Relaxed structures from a DFT study of CHCHCH adsorbed on Si-terminated PtSi(011) (axes b < a < c)

They can include metastable forms and reference structures, such as a clean host or a free molecule. Learned potentials proposed many of the starting structures, and made any amorphous part.

A slab (C3H3Pt48Si48), relaxed in rev-vdW-DF2 with the first 48 atoms held:
102
Lattice="13.2958 0 0 -5.9615 11.8844 0 0 0 25" pbc="T T F"
Si 6.135 1.099 6
Si 12.101 1.52 6
Si 1.321 4.07 6
Si 7.286 4.491 6
Si -3.494 7.041 6
Si 2.472 7.462 6
Si 4.988 10.012 6
Si -2.342 10.433 6
Pt 3.877 0.831 6.859
Pt 8.06 2.352 6.859
Pt -0.938 3.802 6.859
Pt 3.245 5.323 6.859
Pt 7.544 6.773 6.859
Pt -1.569 8.294 6.859
Pt 2.729 9.744 6.859
Pt 6.912 11.265 6.859
Pt 10.164 0.376 7.21
Pt 1.167 1.826 7.21
Pt 5.35 3.347 7.21
Pt 9.648 4.797 7.21
Pt 0.535 6.318 7.21
Pt 4.834 7.768 7.21
Pt -4.279 9.289 7.21
Pt 0.019 10.739 7.21
Si 7.906 0.108 8.069
Si 10.422 2.658 8.069
Si 3.091 3.079 8.069
Si 5.607 5.629 8.069
Si -1.723 6.051 8.069
Si 0.793 8.601 8.069
Si 6.758 9.022 8.069
Si -4.021 11.572 8.069
Si 4.608 0.151 9.099
Si 7.124 2.701 9.099
Si -0.206 3.122 9.099
Si 2.31 5.672 9.099
Si 8.275 6.093 9.099
Si -2.505 8.643 9.099
Si 3.461 9.065 9.099
Si 5.977 11.615 9.099
Pt 0.567 0.984 9.958
Pt 4.866 2.433 9.958
Pt 9.049 3.955 9.958
Pt 0.051 5.405 9.958
Pt 4.234 6.926 9.958
Pt 8.533 8.376 9.958
Pt -0.58 9.897 9.958
Pt 3.719 11.347 9.958
Pt -2.69 6.436 10.235
Pt 6.955 0.473 10.27
Pt 11.168 1.95 10.254
Pt 2.142 3.44 10.256
Pt 6.356 4.936 10.26
Pt 1.542 7.904 10.287
Pt 5.806 9.388 10.265
Pt -3.268 10.88 10.263
Si -1.952 4.272 11.016
Si 2.852 1.297 11.112
Si 8.936 1.636 11.137
Si 4.126 4.609 11.126
Si 6.505 7.242 11.118
Si -0.692 7.588 11.124
Si 1.698 10.213 11.129
Si 7.799 10.548 11.12
Si -0.435 1.185 12.264
Si 5.545 1.652 12.298
Si 8.019 4.191 12.3
Si 0.732 4.619 12.291
Si 3.206 7.168 12.302
Si 9.201 7.586 12.27
Si -1.569 10.149 12.293
Si 4.368 10.554 12.301
Pt 10.04 5.372 12.905
Pt 1.536 2.421 13.023
Pt 5.205 8.37 13.039
Pt -3.899 9.885 13.041
Pt 10.515 0.973 13.073
Pt -1.226 3.375 13.058
Pt 5.713 3.954 13.066
Pt 0.868 6.884 13.124
Pt 0.407 11.365 13.054
Pt 3.575 0.423 13.194
Pt 3.02 4.875 13.212
Pt 7.245 6.37 13.193
Pt -1.788 7.854 13.213
Pt 2.41 9.325 13.214
Pt 6.684 10.805 13.201
Pt 7.87 1.938 13.258
Si 9.864 3.205 14.15
Si -1.106 5.648 14.135
Si 1.296 0.161 14.157
Si 3.791 2.706 14.16
Si 4.962 6.128 14.166
Si 7.485 8.657 14.164
Si 0.135 9.091 14.159
Si 2.672 11.633 14.167
C 10.179 3.481 15.923
C -1.345 5.341 15.922
C 11.056 4.426 16.494
H 9.655 2.83 16.631
H -0.789 5.977 16.618
H 11.046 4.437 17.592

A slab (C3H3Pt48Si48), relaxed in rev-vdW-DF2 with the first 48 atoms held:
102
Lattice="13.2958 0 0 -5.9615 11.8844 0 0 0 25" pbc="T T F"
Si 6.135 1.099 6
Si 12.101 1.52 6
Si 1.321 4.07 6
Si 7.286 4.491 6
Si -3.494 7.041 6
Si 2.472 7.462 6
Si 4.988 10.012 6
Si -2.342 10.433 6
Pt 3.877 0.831 6.859
Pt 8.06 2.352 6.859
Pt -0.938 3.802 6.859
Pt 3.245 5.323 6.859
Pt 7.544 6.773 6.859
Pt -1.569 8.294 6.859
Pt 2.729 9.744 6.859
Pt 6.912 11.265 6.859
Pt 10.164 0.376 7.21
Pt 1.167 1.826 7.21
Pt 5.35 3.347 7.21
Pt 9.648 4.797 7.21
Pt 0.535 6.318 7.21
Pt 4.834 7.768 7.21
Pt -4.279 9.289 7.21
Pt 0.019 10.739 7.21
Si 7.906 0.108 8.069
Si 10.422 2.658 8.069
Si 3.091 3.079 8.069
Si 5.607 5.629 8.069
Si -1.723 6.051 8.069
Si 0.793 8.601 8.069
Si 6.758 9.022 8.069
Si -4.021 11.572 8.069
Si 4.608 0.151 9.099
Si 7.124 2.701 9.099
Si -0.206 3.122 9.099
Si 2.31 5.672 9.099
Si 8.275 6.093 9.099
Si -2.505 8.643 9.099
Si 3.461 9.065 9.099
Si 5.977 11.615 9.099
Pt 0.567 0.984 9.958
Pt 4.866 2.433 9.958
Pt 9.049 3.955 9.958
Pt 0.051 5.405 9.958
Pt 4.234 6.926 9.958
Pt 8.533 8.376 9.958
Pt -0.58 9.897 9.958
Pt 3.719 11.347 9.958
Pt 6.954 0.474 10.267
Pt 11.172 1.975 10.258
Pt 2.133 3.44 10.275
Pt 6.361 4.941 10.263
Pt -2.68 6.413 10.259
Pt 1.552 7.916 10.268
Pt 5.79 9.374 10.265
Pt -3.267 10.856 10.343
Si 7.771 10.579 11.036
Si 2.859 1.305 11.121
Si 8.941 1.645 11.119
Si -1.971 4.275 11.126
Si 4.129 4.619 11.119
Si 6.504 7.239 11.116
Si -0.679 7.577 11.107
Si 1.694 10.215 11.127
Si -0.452 1.24 12.284
Si 5.554 1.687 12.287
Si 8.062 4.219 12.287
Si 0.719 4.618 12.292
Si 3.233 7.167 12.296
Si 9.216 7.597 12.273
Si -1.565 10.161 12.275
Si 4.353 10.565 12.269
Pt 10.524 0.999 13.04
Pt 5.75 3.997 13.042
Pt 0.913 6.934 13.041
Pt 0.398 11.361 13.04
Pt 1.536 2.403 13.085
Pt 10.03 5.419 13.063
Pt 5.18 8.363 13.11
Pt -3.839 9.914 13.144
Pt 6.659 10.814 13.078
Pt 3.631 0.481 13.209
Pt 7.838 1.923 13.202
Pt -1.236 3.412 13.211
Pt 3.011 4.857 13.195
Pt 7.254 6.418 13.222
Pt -1.773 7.859 13.18
Pt 2.429 9.355 13.219
Si 1.316 0.167 14.069
Si 7.424 8.713 14.093
Si 3.847 2.745 14.187
Si 9.777 3.153 14.171
Si -0.986 5.708 14.168
Si 4.941 6.094 14.171
Si 0.154 9.099 14.176
Si 2.668 11.651 14.166
C -4.435 9.262 15.183
H -3.786 8.453 15.539
C -4.905 11.633 15.854
C -4.71 10.326 16.155
H 0.757 0.464 16.623
H -4.807 9.987 17.197

A slab (C3H3Pt48Si48), relaxed in rev-vdW-DF2 with the first 48 atoms held:
102
Lattice="13.2958 0 0 -5.9615 11.8844 0 0 0 25" pbc="T T F"
Si 6.135 1.099 6
Si 12.101 1.52 6
Si 1.321 4.07 6
Si 7.286 4.491 6
Si -3.494 7.041 6
Si 2.472 7.462 6
Si 4.988 10.012 6
Si -2.342 10.433 6
Pt 3.877 0.831 6.859
Pt 8.06 2.352 6.859
Pt -0.938 3.802 6.859
Pt 3.245 5.323 6.859
Pt 7.544 6.773 6.859
Pt -1.569 8.294 6.859
Pt 2.729 9.744 6.859
Pt 6.912 11.265 6.859
Pt 10.164 0.376 7.21
Pt 1.167 1.826 7.21
Pt 5.35 3.347 7.21
Pt 9.648 4.797 7.21
Pt 0.535 6.318 7.21
Pt 4.834 7.768 7.21
Pt -4.279 9.289 7.21
Pt 0.019 10.739 7.21
Si 7.906 0.108 8.069
Si 10.422 2.658 8.069
Si 3.091 3.079 8.069
Si 5.607 5.629 8.069
Si -1.723 6.051 8.069
Si 0.793 8.601 8.069
Si 6.758 9.022 8.069
Si -4.021 11.572 8.069
Si 4.608 0.151 9.099
Si 7.124 2.701 9.099
Si -0.206 3.122 9.099
Si 2.31 5.672 9.099
Si 8.275 6.093 9.099
Si -2.505 8.643 9.099
Si 3.461 9.065 9.099
Si 5.977 11.615 9.099
Pt 0.567 0.984 9.958
Pt 4.866 2.433 9.958
Pt 9.049 3.955 9.958
Pt 0.051 5.405 9.958
Pt 4.234 6.926 9.958
Pt 8.533 8.376 9.958
Pt -0.58 9.897 9.958
Pt 3.719 11.347 9.958
Pt 6.949 0.471 10.261
Pt 11.167 1.962 10.255
Pt 2.14 3.444 10.261
Pt 6.36 4.936 10.258
Pt -2.673 6.42 10.25
Pt 1.542 7.907 10.277
Pt 5.804 9.387 10.265
Pt -3.269 10.881 10.267
Si 2.847 1.301 11.116
Si 8.93 1.636 11.111
Si -1.935 4.262 11.101
Si 4.131 4.609 11.124
Si 6.507 7.242 11.117
Si -0.693 7.591 11.127
Si 1.695 10.213 11.125
Si 7.795 10.554 11.119
Si -0.444 1.219 12.289
Si 5.533 1.659 12.29
Si 8.044 4.208 12.304
Si 0.724 4.612 12.273
Si 3.215 7.163 12.291
Si 9.199 7.598 12.272
Si -1.577 10.149 12.29
Si 4.359 10.547 12.29
Pt 1.551 2.415 13.024
Pt 10.045 5.411 12.955
Pt 5.203 8.371 13.039
Pt 0.4 11.368 13.037
Pt 10.514 0.96 13.072
Pt 5.728 3.957 13.06
Pt 0.877 6.892 13.101
Pt -3.911 9.899 13.053
Pt 3.575 0.429 13.198
Pt 7.86 1.92 13.223
Pt -1.192 3.365 13.229
Pt 3.021 4.873 13.206
Pt 7.241 6.382 13.198
Pt -1.788 7.884 13.227
Pt 2.404 9.316 13.205
Pt 6.674 10.821 13.193
Si 9.829 3.159 14.094
Si -1.061 5.727 14.121
Si 1.29 0.168 14.164
Si 3.81 2.717 14.17
Si 4.958 6.122 14.159
Si 7.476 8.674 14.159
Si 0.143 9.126 14.18
Si 2.659 11.614 14.165
C -0.933 4.266 15.296
H 0.074 4.085 15.691
C 10.023 3.579 15.889
C 11.256 4.028 16.23
H 9.222 3.519 16.629
H -1.834 4.287 17.279

A slab (C3H3Pt48Si48), relaxed in rev-vdW-DF2 with the first 48 atoms held:
102
Lattice="13.2958 0 0 -5.9615 11.8844 0 0 0 25" pbc="T T F"
Si 6.135 1.099 6
Si 12.101 1.52 6
Si 1.321 4.07 6
Si 7.286 4.491 6
Si -3.494 7.041 6
Si 2.472 7.462 6
Si 4.988 10.012 6
Si -2.342 10.433 6
Pt 3.877 0.831 6.859
Pt 8.06 2.352 6.859
Pt -0.938 3.802 6.859
Pt 3.245 5.323 6.859
Pt 7.544 6.773 6.859
Pt -1.569 8.294 6.859
Pt 2.729 9.744 6.859
Pt 6.912 11.265 6.859
Pt 10.164 0.376 7.21
Pt 1.167 1.826 7.21
Pt 5.35 3.347 7.21
Pt 9.648 4.797 7.21
Pt 0.535 6.318 7.21
Pt 4.834 7.768 7.21
Pt -4.279 9.289 7.21
Pt 0.019 10.739 7.21
Si 7.906 0.108 8.069
Si 10.422 2.658 8.069
Si 3.091 3.079 8.069
Si 5.607 5.629 8.069
Si -1.723 6.051 8.069
Si 0.793 8.601 8.069
Si 6.758 9.022 8.069
Si -4.021 11.572 8.069
Si 4.608 0.151 9.099
Si 7.124 2.701 9.099
Si -0.206 3.122 9.099
Si 2.31 5.672 9.099
Si 8.275 6.093 9.099
Si -2.505 8.643 9.099
Si 3.461 9.065 9.099
Si 5.977 11.615 9.099
Pt 0.567 0.984 9.958
Pt 4.866 2.433 9.958
Pt 9.049 3.955 9.958
Pt 0.051 5.405 9.958
Pt 4.234 6.926 9.958
Pt 8.533 8.376 9.958
Pt -0.58 9.897 9.958
Pt 3.719 11.347 9.958
Pt 11.167 1.973 10.243
Pt 6.947 0.468 10.257
Pt 2.136 3.442 10.262
Pt 6.356 4.934 10.259
Pt -2.677 6.414 10.274
Pt 1.545 7.906 10.267
Pt 5.806 9.386 10.266
Pt -3.266 10.883 10.265
Si 2.846 1.302 11.123
Si 8.911 1.659 11.122
Si -1.929 4.259 11.094
Si 4.125 4.609 11.123
Si 6.508 7.24 11.118
Si -0.688 7.594 11.113
Si 1.697 10.212 11.125
Si 7.8 10.551 11.117
Si -0.434 1.204 12.272
Si 5.553 1.653 12.304
Si 8.023 4.21 12.274
Si 0.697 4.587 12.305
Si 3.219 7.157 12.29
Si 9.195 7.594 12.28
Si -1.564 10.155 12.287
Si 4.374 10.514 12.283
Pt 10.502 0.937 12.927
Pt 1.542 2.411 13.047
Pt 10.009 5.396 12.996
Pt 5.206 8.355 13.049
Pt -3.893 9.891 13.041
Pt 0.411 11.368 13.047
Pt 5.717 3.958 13.052
Pt 0.879 6.899 13.052
Pt 3.582 0.427 13.2
Pt -1.252 3.366 13.212
Pt 3.01 4.867 13.201
Pt 7.236 6.383 13.202
Pt -1.789 7.872 13.198
Pt 2.413 9.318 13.207
Pt 6.684 10.796 13.192
Pt 7.872 1.949 13.277
Si -1.045 5.692 14.097
Si 2.687 11.633 14.122
Si 1.289 0.151 14.152
Si 3.81 2.716 14.161
Si 9.786 3.242 14.187
Si 4.949 6.113 14.17
Si 7.49 8.666 14.174
Si 0.141 9.091 14.16
C 11.238 3.041 15.367
H 11.308 2.023 15.771
C -1.059 5.287 15.895
C -1.566 4.081 16.263
H -0.778 6.02 16.656
H -1.647 3.848 17.334
